Relaxed crystal structures

YOCl (P4/nmm), relaxed in optB86b-vdW:
{"group": "P4/nmm", "origin": 2, "cell": {"a": 3.887, "c": 6.636}, "sites": [["Y", "2c", 0.25, 0.25, 0.1677], ["O", "2a", 0.75, 0.25, 0], ["Cl", "2c", 0.25, 0.25, 0.6282]]}

Li3OCl (Pm-3m), relaxed in optB86b-vdW:
{"group": "Pm-3m", "cell": {"a": 3.861}, "sites": [["O", "1a", 0, 0, 0], ["Cl", "1b", 0.5, 0.5, 0.5], ["Li", "3d", 0.5, 0, 0]]}

Li3OCl (P4/nmm), relaxed in optB86b-vdW:
{"group": "P4/nmm", "origin": 2, "cell": {"a": 3.493, "c": 10.196}, "sites": [["Li", "2a", 0.75, 0.25, 0], ["Li", "4f", 0.75, 0.25, 0.2252], ["O", "2c", 0.25, 0.25, 0.1113], ["Cl", "2c", 0.25, 0.25, 0.6376]]}

LiCl (P4/nmm), relaxed in optB86b-vdW:
{"group": "P4/nmm", "origin": 2, "cell": {"a": 4.375, "c": 3.975}, "sites": [["Li", "2a", 0.75, 0.25, 0], ["Cl", "2c", 0.25, 0.25, 0.2472]]}

Ca2(O2)Cl2 (C2/m), relaxed in optB86b-vdW:
{"group": "C2/m", "cell": {"a": 6.955, "b": 3.656, "c": 9.29, "beta": 101.51}, "sites": [["Ca", "4i", 0.4325, 0, 0.1678], ["O", "4i", 0.0827, 0, 0.0661], ["Cl", "4i", 0.8001, 0, 0.336]]}

Ca2(O2)Cl2 (C2/m), relaxed in optB86b-vdW:
{"group": "C2/m", "cell": {"a": 6.192, "b": 4.367, "c": 8.6, "beta": 93.68}, "sites": [["Ca", "4i", 0.2972, 0, 0.1679], ["O", "4g", 0, 0.1724, 0], ["Cl", "4i", 0.6957, 0, 0.3329]]}

LiClO3 (R-3), relaxed in optB86b-vdW:
{"group": "R-3", "cell": {"a": 4.831, "c": 17.401}, "sites": [["Li", "6c", 0, 0, 0.3354], ["Cl", "6c", 0, 0, 0.1041], ["O", "18f", 0.2939, 0.0017, 0.0727]]}

Si2O3Cl2 (C2), relaxed in optB86b-vdW:
{"group": "C2", "cell": {"a": 8.792, "b": 4.831, "c": 7.09, "beta": 92.08}, "sites": [["Si", "4c", 0.1649, 0, 0.0728], ["O", "2a", 0, 0.8788, 0], ["O", "4c", 0.2109, 0.2509, 0.9319], ["Cl", "4c", 0.1575, 0.1436, 0.3414]]}
